Relaxed crystal structures

InSbSe (Pm), relaxed in r2SCAN+rVV10:
{"group": "Pm", "cell": {"a": 6.799, "b": 4.072, "c": 7.56, "beta": 106.9}, "sites": [["In", "1a", 0, 0, 0], ["In", "1b", 0.4662, 0.5, 0.0224], ["Sb", "1a", 0.2002, 0, 0.3854], ["Sb", "1b", 0.4986, 0.5, 0.401], ["Se", "1a", 0.5966, 0, 0.864], ["Se", "1b", 0.0806, 0.5, 0.8069]]}

InSbSe (Pbam), relaxed in r2SCAN+rVV10:
{"group": "Pbam", "cell": {"a": 16.704, "b": 10.589, "c": 4.107}, "sites": [["In", "4g", 0.2539, 0.1948, 0], ["In", "4h", 0.1238, 0.4154, 0.5], ["Sb", "4g", 0.104, 0.0696, 0], ["Sb", "4h", 0.022, 0.2058, 0.5], ["Se", "4h", 0.2777, 0.3523, 0.5], ["Se", "4g", 0.1072, 0.5734, 0]]}

InSbSe (Pbam), relaxed in r2SCAN:
{"group": "Pbam", "cell": {"a": 17.14, "b": 10.872, "c": 4.112}, "sites": [["In", "4g", 0.253, 0.1884, 0], ["In", "4h", 0.1294, 0.4099, 0.5], ["Sb", "4g", 0.1045, 0.0719, 0], ["Sb", "4h", 0.0272, 0.2083, 0.5], ["Se", "4h", 0.2784, 0.3412, 0.5], ["Se", "4g", 0.1136, 0.5638, 0]]}
